Relaxed structures: P4/mbm Hf3Ge2(111) on Pmn21 Cu2ZnSiS4(110)

2 cells of Hf3Ge2(111) on 2 of Cu2ZnSiS4(110), with [1-10] along [1-10]; the film is strained by −2.0% and −3.4% in the plane and +2.0% along its normal. The learned potential PET-MAD placed the film on the substrate, for up to three pairs of terminations. DFT then relaxed up to 6 Å on each side of the interface, with the rest of the substrate held and the rest of the film rigid, and the same atoms of each slab alone.

The interface (32 Cu, 32 Ge, 48 Hf, 64 S, 16 Si and 16 Zn atoms), relaxed in r2SCAN+rVV10:
208
Lattice="0 9.6847 0 -12.1971 0 0 0 0 44.8" pbc="T T F"
S -8.429 2.814 7.019
S -2.331 2.814 7.019
S -11.426 5.22 7.528
S -5.327 5.22 7.528
Zn -6.304 3.181 7.699
Zn -0.205 3.181 7.699
Cu -9.317 4.635 7.948
Cu -3.218 4.635 7.948
S -8.469 9.221 8.107
S -2.37 9.221 8.107
S -11.253 1.41 8.518
S -5.154 1.41 8.518
Si -9.083 1.481 8.566
Si -2.984 1.481 8.566
Cu -6.392 9.257 8.778
Cu -0.294 9.257 8.778
S -8.175 5.851 9.416
S -2.077 5.851 9.416
Si -12.13 5.767 9.464
Si -6.032 5.767 9.464
S -11.35 7.716 9.866
S -5.252 7.716 9.866
Cu -9.068 7.932 9.85
Cu -2.97 7.932 9.85
Cu -6.115 2.218 10.45
Cu -0.017 2.218 10.45
S -8.401 2.167 10.523
S -2.303 2.167 10.523
S -11.456 4.353 10.938
S -5.357 4.353 10.938
Zn -9.107 4.367 10.955
Zn -3.008 4.367 10.955
Zn -12.157 8.439 11.94
Zn -6.058 8.439 11.94
S -8.379 8.405 11.953
S -2.281 8.405 11.953
Cu -9.166 0.831 12.237
Cu -3.067 0.831 12.237
S -11.426 0.943 12.277
S -5.328 0.943 12.277
Cu -6.117 5.018 12.985
Cu -0.018 5.018 12.985
S -8.377 5.072 13.091
S -2.279 5.072 13.091
Si -9.103 7.062 13.444
Si -3.004 7.062 13.444
S -11.243 7.02 13.492
S -5.144 7.02 13.492
Si -12.152 1.554 14.204
S -8.194 1.596 14.156
Si -6.053 1.554 14.204
S -2.095 1.596 14.156
S -11.426 3.543 14.556
S -5.328 3.543 14.556
Cu -9.166 3.598 14.662
Cu -3.067 3.598 14.662
S -8.377 7.673 15.37
S -2.279 7.673 15.37
Cu -6.117 7.785 15.41
Cu -0.018 7.785 15.41
S -11.445 0.226 15.718
S -5.346 0.226 15.718
Zn -9.11 0.194 15.755
Zn -3.012 0.194 15.755
Zn -12.16 4.214 16.693
S -8.395 4.182 16.73
Zn -6.061 4.214 16.693
S -2.297 4.182 16.73
Cu -9.166 6.308 17.038
Cu -3.067 6.308 17.038
S -11.426 6.42 17.078
S -5.328 6.42 17.078
Cu -6.117 0.81 17.786
Cu -0.018 0.81 17.786
S -8.377 0.864 17.891
S -2.279 0.864 17.891
Si -9.103 2.854 18.244
Si -3.004 2.854 18.244
S -11.243 2.812 18.292
S -5.144 2.812 18.292
Si -12.152 7.031 19.004
Si -6.053 7.031 19.004
S -8.194 7.073 18.956
S -2.095 7.073 18.956
S -11.426 9.02 19.357
S -5.328 9.02 19.357
Cu -9.166 9.075 19.463
Cu -3.067 9.075 19.463
S -8.356 3.522 20.135
S -2.262 3.531 20.151
Cu -12.19 3.641 20.192
Cu -6.088 3.561 20.212
S -5.327 5.711 20.535
Zn -9.094 5.741 20.647
S -11.455 5.77 20.62
Zn -2.967 5.749 20.679
S -2.262 0.024 21.409
Zn -6.125 9.522 21.489
S -8.416 9.608 21.48
Zn -12.122 0.033 21.569
Cu -9.156 2.037 21.66
S -5.251 1.983 21.69
Cu -2.967 2.148 21.86
S -11.37 2.296 21.863
Cu -6.151 6.3 22.608
Cu -12.145 6.363 22.781
S -8.4 6.395 22.808
S -2.246 6.552 22.884
Si -3.087 8.543 23.019
S -11.187 8.347 23.323
S -5.206 8.263 23.261
Si -8.93 8.525 23.281
Si -6.13 2.69 23.476
S -8.203 2.78 23.543
S -1.883 3.357 23.506
S -5.085 4.524 23.738
Si -12.008 3.086 23.781
Cu -9.006 4.729 24.408
S -2.677 0.36 24.463
S -11.345 5.01 24.627
Cu -0.536 9.533 24.634
Cu -2.843 5.419 24.945
Cu -5.196 6.549 25.063
S -5.495 1.467 25.233
S -11.317 1.555 25.212
Zn -8.404 0.059 25.346
Zn -2.294 3.119 25.762
S -8.779 7.19 26.005
Hf -5.074 3.87 26.206
Hf -11.047 8.304 26.234
Ge -7.845 3.649 26.434
Ge -1.588 8.303 26.492
Hf -3.66 0.524 26.943
Hf -0.657 5.874 26.967
Hf -9.873 5.237 27.158
Hf -6.872 6.08 27.239
Hf -0.734 1.162 27.251
Hf -9.779 1.893 27.254
Hf -3.664 6.766 27.266
Hf -6.855 1.279 27.355
Ge -5.75 8.51 27.684
Ge -11.894 3.572 27.899
Hf -8.445 8.498 28.209
Hf -2.362 3.654 28.332
Ge -4.759 2.354 28.667
Ge -4.811 4.901 28.734
Ge -10.92 7.132 28.706
Ge -10.908 9.67 28.691
Hf -7.22 3.647 29.226
Hf -1.115 8.4 29.211
Ge -9.893 3.622 29.506
Ge -3.796 8.504 29.451
Hf -5.851 0.447 30.21
Hf -8.892 1.197 30.175
Hf -2.772 1.196 30.159
Hf -11.956 1.94 30.202
Hf -11.977 5.256 30.213
Hf -8.901 6.042 30.203
Hf -5.862 6.843 30.189
Hf -2.835 6.054 30.259
Ge -7.946 8.465 30.921
Ge -1.852 3.613 30.966
Hf -4.494 3.608 31.233
Hf -10.594 8.45 31.247
Ge -0.834 0.025 31.722
Ge -6.927 2.361 31.731
Ge -6.915 4.887 31.729
Ge -0.827 7.191 31.736
Hf -9.345 3.617 32.205
Hf -3.247 8.46 32.205
Ge -12 3.615 32.487
Ge -5.901 8.458 32.487
Hf -7.983 0.415 33.238
Hf -11.036 1.194 33.217
Hf -4.939 1.195 33.215
Hf -1.885 1.974 33.239
Hf -1.885 5.258 33.238
Hf -11.037 6.038 33.215
Hf -4.938 6.036 33.217
Hf -7.983 6.817 33.239
Ge -3.966 3.615 33.959
Ge -10.064 8.457 33.959
Hf -6.621 3.615 34.264
Hf -0.523 8.458 34.264
Ge -2.955 0.041 34.725
Ge -9.054 2.346 34.725
Ge -9.053 4.883 34.725
Ge -2.956 7.188 34.725
Hf -11.533 3.617 35.137
Hf -5.435 8.459 35.137
Ge -2.016 3.614 35.702
Ge -8.114 8.456 35.702
Hf -10.233 0.48 36.222
Hf -4.137 1.905 36.22
Hf -4.134 5.322 36.222
Hf -10.235 6.747 36.22
Hf -7.066 1.185 36.321
Hf -0.968 1.201 36.322
Hf -7.067 6.043 36.322
Hf -0.967 6.028 36.321
Ge -6.124 3.615 37.088
Ge -0.025 8.457 37.088
Hf -8.851 3.611 37.171
Hf -2.752 8.454 37.171
Ge -11.203 2.41 37.803
Ge -11.197 4.826 37.813
Ge -5.104 7.252 37.803
Ge -5.099 9.668 37.813

The strained slab of P4/mbm Hf3Ge2(111) alone (32 Ge and 48 Hf atoms), relaxed in r2SCAN+rVV10:
80
Lattice="0 9.6847 0 -12.1971 0 0 0 0 25.6" pbc="T T F"
Ge -7.798 3.534 7.051
Hf -4.974 3.534 7.095
Hf -11.071 8.376 7.095
Ge -1.699 8.376 7.051
Hf -3.667 0.433 8.001
Hf -6.827 1.145 7.963
Hf -0.728 1.081 7.963
Hf -9.766 1.793 8.001
Hf -9.765 5.275 8
Hf -6.827 5.923 7.963
Hf -0.728 5.987 7.963
Hf -3.667 6.636 8.001
Ge -11.897 3.534 8.351
Ge -5.798 8.376 8.351
Hf -2.397 3.535 8.981
Hf -8.496 8.377 8.981
Ge -4.821 2.275 9.496
Ge -4.821 4.794 9.496
Ge -10.92 7.117 9.496
Ge -10.92 9.636 9.496
Hf -7.262 3.534 9.928
Hf -1.163 8.377 9.928
Ge -9.931 3.534 10.207
Ge -3.833 8.377 10.207
Hf -5.882 0.332 10.926
Hf -8.911 1.116 10.95
Hf -2.812 1.11 10.95
Hf -11.981 1.895 10.926
Hf -11.981 5.174 10.926
Hf -8.911 5.952 10.95
Hf -5.882 6.737 10.926
Hf -2.812 5.958 10.95
Ge -1.859 3.534 11.666
Ge -7.958 8.377 11.666
Hf -4.499 3.534 12.004
Hf -10.598 8.377 12.004
Ge -6.925 2.272 12.462
Ge -6.925 4.796 12.462
Ge -0.827 7.115 12.462
Ge -0.826 9.639 12.462
Hf -9.347 3.535 12.935
Hf -3.248 8.378 12.935
Ge -12.001 3.534 13.217
Ge -5.903 8.376 13.217
Hf -11.038 1.112 13.947
Hf -4.94 1.113 13.946
Hf -11.039 5.956 13.946
Hf -4.939 5.954 13.947
Hf -7.985 0.334 13.969
Hf -1.887 1.893 13.969
Hf -1.886 5.176 13.969
Hf -7.985 6.735 13.969
Ge -3.968 3.533 14.69
Ge -10.066 8.375 14.69
Hf -6.623 3.534 14.995
Hf -0.525 8.376 14.995
Ge -9.056 2.264 15.455
Ge -9.055 4.801 15.455
Ge -2.958 7.106 15.455
Ge -2.956 9.644 15.455
Hf -11.535 3.535 15.867
Hf -5.436 8.377 15.867
Ge -2.017 3.532 16.432
Ge -8.116 8.374 16.432
Hf -10.235 0.398 16.953
Hf -4.138 1.823 16.95
Hf -4.136 5.241 16.953
Hf -10.237 6.665 16.95
Hf -7.067 1.104 17.052
Hf -0.97 1.119 17.052
Hf -0.969 5.946 17.052
Hf -7.069 5.961 17.052
Ge -6.125 3.533 17.818
Ge -0.027 8.375 17.818
Hf -8.853 3.53 17.901
Hf -2.754 8.372 17.901
Ge -11.205 2.328 18.533
Ge -11.199 4.744 18.544
Ge -5.106 7.17 18.533
Ge -5.1 9.586 18.544

The interface (32 Cu, 32 Ge, 48 Hf, 64 S, 16 Si and 16 Zn atoms), relaxed in r2SCAN+rVV10:
208
Lattice="0 9.6847 0 -12.1971 0 0 0 0 44.8" pbc="T T F"
S -8.429 2.814 6.747
S -2.331 2.814 6.747
S -11.426 5.22 7.256
S -5.327 5.22 7.256
Zn -6.304 3.181 7.427
Zn -0.205 3.181 7.427
Cu -9.317 4.635 7.676
Cu -3.218 4.635 7.676
S -8.469 9.221 7.835
S -2.37 9.221 7.835
S -11.253 1.41 8.246
S -5.154 1.41 8.246
Si -9.083 1.481 8.295
Si -2.984 1.481 8.295
Cu -6.392 9.257 8.506
Cu -0.294 9.257 8.506
S -8.175 5.851 9.144
S -2.077 5.851 9.144
Si -12.13 5.767 9.193
Si -6.032 5.767 9.193
S -11.35 7.716 9.594
S -5.252 7.716 9.594
Cu -9.068 7.932 9.579
Cu -2.97 7.932 9.579
Cu -6.115 2.218 10.178
Cu -0.017 2.218 10.178
S -8.401 2.167 10.251
S -2.303 2.167 10.251
S -11.456 4.353 10.666
Zn -9.107 4.367 10.684
S -5.357 4.353 10.666
Zn -3.008 4.367 10.684
Zn -12.157 8.439 11.668
S -8.379 8.405 11.681
Zn -6.058 8.439 11.668
S -2.281 8.405 11.681
Cu -9.166 0.831 11.965
Cu -3.067 0.831 11.965
S -11.426 0.943 12.005
S -5.328 0.943 12.005
Cu -6.117 5.018 12.713
Cu -0.018 5.018 12.713
S -8.377 5.072 12.819
S -2.279 5.072 12.819
S -11.243 7.02 13.22
S -5.144 7.02 13.22
Si -9.103 7.062 13.172
Si -3.004 7.062 13.172
Si -12.152 1.554 13.932
S -8.194 1.596 13.884
Si -6.053 1.554 13.932
S -2.095 1.596 13.884
S -11.426 3.543 14.285
S -5.328 3.543 14.285
Cu -9.166 3.598 14.39
Cu -3.067 3.598 14.39
S -8.377 7.673 15.098
S -2.279 7.673 15.098
Cu -6.117 7.785 15.139
Cu -0.018 7.785 15.139
S -11.445 0.226 15.446
S -5.346 0.226 15.446
Zn -9.11 0.194 15.483
Zn -3.012 0.194 15.483
Zn -12.16 4.214 16.422
Zn -6.061 4.214 16.422
S -8.395 4.182 16.458
S -2.297 4.182 16.458
Cu -9.166 6.308 16.766
Cu -3.067 6.308 16.766
S -11.426 6.42 16.806
S -5.328 6.42 16.806
Cu -6.117 0.81 17.514
Cu -0.018 0.81 17.514
S -8.377 0.864 17.62
S -2.279 0.864 17.62
S -11.243 2.812 18.02
S -5.144 2.812 18.02
Si -9.103 2.854 17.973
Si -3.004 2.854 17.973
Si -12.152 7.031 18.732
Si -6.053 7.031 18.732
S -8.194 7.073 18.685
S -2.095 7.073 18.685
S -11.426 9.02 19.085
S -5.328 9.02 19.085
Cu -9.166 9.075 19.191
Cu -3.067 9.075 19.191
S -2.274 3.441 19.926
S -8.36 3.457 19.894
Cu -0.009 3.537 19.967
Cu -6.094 3.574 19.957
Zn -9.137 5.629 20.209
S -11.458 5.686 20.237
Zn -2.992 5.648 20.28
S -5.329 5.713 20.254
S -8.385 0.075 21.144
Zn -12.181 0.016 21.213
Zn -6.035 0.052 21.235
S -2.31 0.025 21.301
Cu -9.191 2.156 21.609
S -11.45 2.189 21.672
S -5.284 2.265 21.66
Cu -3.018 2.178 21.753
Cu -0.039 6.26 22.307
S -8.327 6.399 22.267
Cu -6.074 6.457 22.266
S -2.3 6.304 22.433
Si -9.162 8.342 22.527
S -11.273 8.284 22.786
Si -2.954 8.321 22.801
S -5.107 8.398 22.896
S -8.165 2.949 23.481
Si -6.018 2.987 23.549
Cu -9.265 4.848 23.52
Si -12.036 2.894 23.64
S -2.026 3.014 23.711
S -11.399 4.867 23.89
S -5.445 4.993 23.9
Cu -3.106 5.054 24.225
S -8.261 9.101 24.284
Cu -6.094 9.319 24.738
S -2.22 8.713 24.768
Cu -12.123 8.864 24.921
S -5.261 1.73 25.122
S -11.303 1.416 25.172
Zn -8.671 1.548 25.234
Zn -2.409 1.293 25.251
Ge -4.468 5.027 26.238
Ge -10.632 7.623 26.253
Hf -2.16 3.799 26.641
Hf -8.275 8.729 26.728
Ge -11.688 4.045 26.916
Ge -5.544 8.72 26.957
Hf -6.591 1.531 27.42
Hf -0.444 1.508 27.492
Hf -0.451 6.443 27.541
Hf -9.752 2.246 27.642
Hf -3.533 7.165 27.611
Hf -3.621 0.839 27.697
Hf -9.687 5.643 27.719
Hf -6.46 6.316 27.728
Ge -7.586 3.923 28.169
Ge -1.465 8.823 28.268
Hf -4.912 3.848 28.697
Hf -10.99 8.84 28.719
Ge -8.54 0.39 29.124
Ge -2.453 5.203 29.055
Ge -2.417 2.674 29.154
Ge -8.542 7.52 29.189
Hf -0.027 3.956 29.661
Hf -6.128 8.797 29.659
Ge -9.55 3.933 29.92
Ge -3.454 8.783 29.918
Hf -7.471 2.287 30.633
Hf -7.482 5.578 30.649
Hf -4.47 6.349 30.581
Hf -1.401 7.109 30.626
Hf -1.383 0.749 30.662
Hf -10.522 1.52 30.676
Hf -4.399 1.519 30.703
Hf -10.532 6.373 30.678
Ge -5.389 3.935 31.376
Ge -11.502 8.778 31.379
Hf -2.737 3.957 31.669
Hf -8.843 8.797 31.686
Ge -6.423 0.358 32.173
Ge -0.321 2.686 32.173
Ge -0.325 5.201 32.173
Ge -6.419 7.528 32.173
Hf -10.094 3.943 32.624
Hf -3.995 8.785 32.624
Ge -7.44 3.941 32.931
Ge -1.342 8.784 32.931
Hf -11.452 0.741 33.673
Hf -8.394 1.52 33.663
Hf -2.303 1.525 33.662
Hf -5.355 2.304 33.684
Hf -5.353 5.583 33.673
Hf -8.402 6.368 33.662
Hf -2.295 6.363 33.663
Hf -11.454 7.147 33.684
Ge -3.276 3.945 34.403
Ge -9.375 8.787 34.403
Hf -0.619 3.936 34.712
Hf -6.718 8.778 34.712
Ge -10.386 2.667 35.147
Ge -4.287 7.509 35.147
Ge -4.299 0.358 35.16
Ge -10.398 5.201 35.16
Hf -7.903 3.964 35.586
Hf -1.804 8.806 35.586
Ge -5.214 3.931 36.167
Ge -11.312 8.773 36.167
Hf -3.11 2.215 36.626
Hf -9.209 7.057 36.626
Hf -9.198 0.806 36.672
Hf -0.154 1.508 36.703
Hf -3.1 5.649 36.672
Hf -6.253 6.35 36.703
Hf -6.272 1.519 36.801
Hf -0.174 6.361 36.801
Ge -1.146 3.882 37.549
Ge -7.244 8.724 37.549
Hf -10.58 3.943 37.601
Hf -4.481 8.786 37.601
Ge -8.213 2.887 38.127
Ge -2.114 7.729 38.127

The strained slab of P4/mbm Hf3Ge2(111) alone (32 Ge and 48 Hf atoms), relaxed in r2SCAN+rVV10:
80
Lattice="0 9.6847 0 -12.1971 0 0 0 0 25.6" pbc="T T F"
Ge -4.548 4.985 6.817
Ge -10.645 7.802 6.815
Ge -11.639 3.932 7.383
Hf -2.209 3.881 7.379
Hf -8.307 8.902 7.382
Ge -5.541 8.858 7.382
Hf -6.527 1.563 8.25
Hf -6.477 6.402 8.22
Hf -0.379 6.386 8.217
Hf -0.432 1.541 8.251
Hf -9.69 5.702 8.273
Hf -3.592 7.089 8.271
Hf -3.571 0.82 8.36
Hf -9.669 2.285 8.356
Ge -7.555 4.002 8.769
Ge -1.457 8.788 8.773
Hf -4.86 3.932 9.359
Hf -10.957 8.857 9.356
Ge -8.502 0.407 9.816
Ge -2.402 2.701 9.817
Ge -2.41 5.232 9.775
Ge -8.508 7.557 9.781
Hf -12.175 3.97 10.25
Hf -6.077 8.824 10.25
Ge -9.505 3.993 10.546
Ge -3.406 8.8 10.548
Hf -1.345 0.772 11.275
Hf -4.391 1.547 11.317
Hf -10.498 1.563 11.304
Hf -7.442 2.336 11.269
Hf -7.443 5.635 11.277
Hf -10.503 6.405 11.282
Hf -4.413 6.388 11.268
Hf -1.346 7.154 11.27
Ge -5.365 3.975 12.016
Ge -11.466 8.814 12.014
Hf -2.711 3.983 12.317
Hf -8.812 8.818 12.32
Ge -6.393 0.393 12.804
Ge -0.291 2.72 12.805
Ge -0.295 5.235 12.804
Ge -6.389 7.562 12.805
Hf -10.064 3.978 13.256
Hf -3.965 8.82 13.256
Ge -7.41 3.976 13.562
Ge -1.312 8.818 13.562
Hf -11.422 0.775 14.305
Hf -8.364 1.555 14.294
Hf -2.273 1.56 14.294
Hf -5.325 2.339 14.316
Hf -5.323 5.617 14.305
Hf -8.372 6.402 14.294
Hf -2.265 6.397 14.294
Hf -11.424 7.181 14.316
Ge -3.246 3.979 15.035
Ge -9.345 8.821 15.035
Hf -0.59 3.97 15.343
Hf -6.688 8.812 15.343
Ge -4.27 0.393 15.792
Ge -10.356 2.701 15.779
Ge -10.368 5.235 15.792
Ge -4.257 7.544 15.779
Hf -7.873 3.998 16.218
Hf -1.774 8.84 16.218
Ge -5.184 3.965 16.799
Ge -11.282 8.807 16.799
Hf -9.168 0.841 17.304
Hf -0.124 1.542 17.334
Hf -3.08 2.249 17.258
Hf -3.07 5.683 17.304
Hf -6.223 6.384 17.334
Hf -9.179 7.091 17.258
Hf -6.242 1.553 17.432
Hf -0.144 6.395 17.432
Ge -1.116 3.916 18.181
Hf -10.55 3.978 18.233
Ge -7.215 8.759 18.181
Hf -4.451 8.82 18.233
Ge -8.183 2.921 18.759
Ge -2.084 7.764 18.759

The interface (32 Cu, 32 Ge, 48 Hf, 64 S, 16 Si and 16 Zn atoms), relaxed in r2SCAN+rVV10:
208
Lattice="0 9.6847 0 -12.1971 0 0 0 0 44.8" pbc="T T F"
S -8.429 2.814 6.867
S -2.331 2.814 6.867
S -11.426 5.22 7.375
S -5.327 5.22 7.375
Zn -6.304 3.181 7.547
Zn -0.205 3.181 7.547
Cu -9.317 4.635 7.796
Cu -3.218 4.635 7.796
S -8.469 9.221 7.955
S -2.37 9.221 7.955
S -11.253 1.41 8.365
S -5.154 1.41 8.365
Si -9.083 1.481 8.414
Si -2.984 1.481 8.414
Cu -6.392 9.257 8.625
Cu -0.294 9.257 8.625
Si -12.13 5.767 9.312
Si -6.032 5.767 9.312
S -8.175 5.851 9.264
S -2.077 5.851 9.264
S -11.35 7.716 9.713
S -5.252 7.716 9.713
Cu -9.068 7.932 9.698
Cu -2.97 7.932 9.698
Cu -6.115 2.218 10.298
Cu -0.017 2.218 10.298
S -8.401 2.167 10.37
S -2.303 2.167 10.37
S -11.456 4.353 10.785
Zn -9.107 4.367 10.803
S -5.357 4.353 10.785
Zn -3.008 4.367 10.803
Zn -12.157 8.439 11.787
S -8.379 8.405 11.8
Zn -6.058 8.439 11.787
S -2.281 8.405 11.8
Cu -9.166 0.831 12.085
Cu -3.067 0.831 12.085
S -11.426 0.943 12.125
S -5.328 0.943 12.125
Cu -6.117 5.018 12.833
Cu -0.018 5.018 12.833
S -8.377 5.072 12.938
S -2.279 5.072 12.938
S -11.243 7.02 13.339
S -5.144 7.02 13.339
Si -9.103 7.062 13.291
Si -3.004 7.062 13.291
S -8.194 1.596 14.003
S -2.095 1.596 14.003
Si -12.152 1.554 14.051
Si -6.053 1.554 14.051
S -11.426 3.543 14.404
S -5.328 3.543 14.404
Cu -9.166 3.598 14.51
Cu -3.067 3.598 14.51
S -8.377 7.673 15.218
S -2.279 7.673 15.218
Cu -6.117 7.785 15.258
Cu -0.018 7.785 15.258
S -11.445 0.226 15.566
Zn -9.11 0.194 15.602
S -5.346 0.226 15.566
Zn -3.012 0.194 15.602
Zn -12.16 4.214 16.541
Zn -6.061 4.214 16.541
S -8.395 4.182 16.578
S -2.297 4.182 16.578
Cu -9.166 6.308 16.885
Cu -3.067 6.308 16.885
S -11.426 6.42 16.925
S -5.328 6.42 16.925
Cu -6.117 0.81 17.633
Cu -0.018 0.81 17.633
S -8.377 0.864 17.739
S -2.279 0.864 17.739
S -11.243 2.812 18.14
S -5.144 2.812 18.14
Si -9.103 2.854 18.092
Si -3.004 2.854 18.092
S -8.194 7.073 18.804
S -2.095 7.073 18.804
Si -12.152 7.031 18.852
Si -6.053 7.031 18.852
S -11.426 9.02 19.205
S -5.328 9.02 19.205
Cu -9.166 9.075 19.31
Cu -3.067 9.075 19.31
S -8.358 3.48 19.994
S -2.236 3.455 20.016
Cu -6.099 3.581 20.047
Cu -12.165 3.599 20.084
Zn -3 5.629 20.357
S -11.444 5.742 20.422
Zn -9.113 5.672 20.41
S -5.336 5.706 20.36
S -2.305 0.037 21.322
Zn -6.095 0.066 21.311
Zn -12.161 9.671 21.384
S -8.419 9.666 21.364
Cu -9.169 2.107 21.628
S -5.219 2.227 21.663
S -11.412 2.214 21.776
Cu -2.939 2.194 21.835
Cu -6.167 6.268 22.405
S -2.204 6.392 22.426
Cu -12.108 6.342 22.57
S -8.415 6.32 22.562
Si -3.156 8.314 22.687
Si -9.061 8.337 22.915
S -5.285 8.29 22.896
S -11.223 8.385 23.107
S -8.08 2.998 23.396
Si -5.941 3.026 23.511
Cu -3.086 4.72 23.589
Si -11.951 2.941 23.735
S -1.925 2.861 23.797
S -5.237 4.933 23.999
S -11.271 4.882 24.174
Cu -9.001 4.94 24.402
S -2.57 9.016 24.548
S -8.244 8.832 24.818
Zn -8.593 1.409 24.992
S -5.19 1.653 25.001
Cu -5.846 9.119 25.009
Cu -11.821 9.063 25.209
S -10.889 1.737 25.26
Zn -2.907 1.541 25.468
Ge -7.503 5.099 26.339
Ge -1.048 7.34 26.464
Ge -7.398 2.7 26.725
Ge -1.173 0.107 26.836
Hf -9.878 3.768 26.956
Hf -3.558 8.519 26.977
Ge -6.324 8.621 27.301
Ge -0.366 3.864 27.353
Hf -5.247 1.406 27.699
Hf -11.45 1.418 27.957
Hf -5.444 6.173 28.006
Hf -8.302 0.647 28.105
Hf -2.264 5.552 28.094
Hf -11.489 6.219 28.112
Hf -8.351 6.965 28.077
Hf -2.211 2.134 28.172
Ge -4.363 3.797 28.615
Ge -10.471 8.673 28.6
Hf -7.037 3.836 29.122
Hf -0.922 8.586 29.233
Ge -3.417 0.212 29.517
Ge -9.495 2.546 29.538
Ge -9.491 5.054 29.539
Ge -3.432 7.389 29.555
Hf -5.837 8.673 30.049
Hf -11.933 3.797 30.084
Ge -8.505 8.65 30.331
Ge -2.413 3.825 30.352
Hf -4.474 2.146 31.043
Hf -10.566 0.632 31.071
Hf -7.54 1.391 31.11
Hf -1.446 1.384 31.114
Hf -4.487 5.465 31.064
Hf -7.51 6.228 31.067
Hf -1.431 6.234 31.112
Hf -10.561 6.986 31.065
Ge -6.555 3.803 31.793
Ge -0.45 8.654 31.84
Hf -9.21 3.809 32.111
Hf -3.111 8.651 32.111
Ge -5.538 0.225 32.593
Ge -11.64 2.551 32.593
Ge -11.636 5.067 32.593
Ge -5.542 7.394 32.593
Hf -1.868 3.811 33.028
Hf -7.967 8.653 33.028
Ge -4.516 3.808 33.373
Ge -10.615 8.65 33.373
Hf -0.504 0.591 34.105
Hf -9.667 1.393 34.088
Hf -3.564 1.381 34.086
Hf -6.603 2.183 34.106
Hf -6.603 5.433 34.105
Hf -9.663 6.223 34.086
Hf -3.568 6.235 34.088
Hf -0.504 7.025 34.106
Ge -8.679 3.807 34.833
Ge -2.58 8.649 34.833
Hf -11.337 3.809 35.116
Hf -5.238 8.651 35.116
Ge -7.659 0.225 35.528
Ge -1.561 2.55 35.526
Ge -1.561 5.067 35.528
Ge -7.66 7.392 35.526
Hf -4.015 3.809 36.061
Hf -10.114 8.651 36.061
Ge -6.696 3.806 36.645
Ge -0.598 8.648 36.645
Hf -2.721 0.721 37.051
Hf -5.697 1.341 37.126
Hf -11.799 1.427 37.125
Hf -8.824 2.05 37.053
Hf -8.82 5.564 37.051
Hf -11.796 6.184 37.126
Hf -5.7 6.269 37.125
Hf -2.726 6.892 37.053
Hf -1.364 3.808 37.941
Hf -7.463 8.65 37.941
Ge -10.757 3.807 37.984
Ge -4.659 8.649 37.984

The strained slab of P4/mbm Hf3Ge2(111) alone (32 Ge and 48 Hf atoms), relaxed in r2SCAN+rVV10:
80
Lattice="0 9.6847 0 -12.1971 0 0 0 0 25.6" pbc="T T F"
Ge -1.338 0.179 7.039
Ge -7.437 2.622 7.039
Ge -7.436 5.022 7.039
Ge -1.338 7.464 7.039
Hf -9.78 3.822 7.741
Ge -0.29 3.822 7.741
Ge -6.389 8.664 7.741
Hf -3.681 8.664 7.741
Hf -8.358 0.688 8.625
Hf -11.546 1.393 8.58
Hf -5.447 1.409 8.579
Hf -2.26 2.113 8.625
Hf -2.26 5.531 8.625
Hf -5.447 6.235 8.58
Hf -11.546 6.251 8.579
Hf -8.359 6.955 8.625
Ge -4.381 3.822 9.157
Ge -10.479 8.664 9.157
Hf -7.062 3.822 9.712
Hf -0.963 8.664 9.712
Ge -3.419 0.255 10.141
Ge -9.518 2.546 10.141
Ge -9.518 5.097 10.141
Ge -3.419 7.388 10.141
Hf -11.952 3.822 10.611
Hf -5.853 8.664 10.611
Ge -2.425 3.822 10.884
Ge -8.524 8.664 10.884
Hf -10.587 0.632 11.641
Hf -7.528 1.401 11.642
Hf -1.43 1.401 11.642
Hf -4.488 2.171 11.639
Hf -4.488 5.474 11.641
Hf -7.529 6.243 11.642
Hf -1.429 6.243 11.642
Hf -10.586 7.013 11.639
Ge -6.57 3.822 12.366
Ge -0.471 8.664 12.366
Hf -9.221 3.822 12.671
Hf -3.122 8.664 12.671
Ge -5.549 0.237 13.152
Ge -11.652 2.565 13.152
Ge -11.648 5.08 13.152
Ge -5.553 7.407 13.152
Hf -1.88 3.824 13.588
Hf -7.978 8.666 13.588
Ge -4.528 3.821 13.933
Ge -10.626 8.663 13.933
Hf -9.678 1.406 14.647
Hf -3.575 1.394 14.646
Hf -9.674 6.236 14.646
Hf -3.579 6.248 14.647
Hf -0.516 0.604 14.665
Hf -6.614 2.196 14.665
Hf -6.614 5.446 14.665
Hf -0.516 7.038 14.665
Ge -8.69 3.82 15.393
Ge -2.592 8.662 15.393
Hf -11.348 3.822 15.675
Hf -5.249 8.664 15.675
Ge -7.671 0.238 16.087
Ge -1.572 2.563 16.085
Ge -1.572 5.08 16.087
Ge -7.671 7.405 16.085
Hf -4.026 3.822 16.62
Hf -10.125 8.664 16.62
Ge -6.708 3.819 17.204
Ge -0.609 8.661 17.204
Hf -2.733 0.734 17.611
Hf -8.836 2.063 17.613
Hf -8.831 5.577 17.611
Hf -2.737 6.905 17.613
Hf -11.81 1.44 17.685
Hf -5.708 1.354 17.685
Hf -11.807 6.197 17.685
Hf -5.712 6.282 17.685
Ge -10.769 3.82 18.543
Hf -1.375 3.821 18.5
Hf -7.474 8.663 18.5
Ge -4.67 8.662 18.543
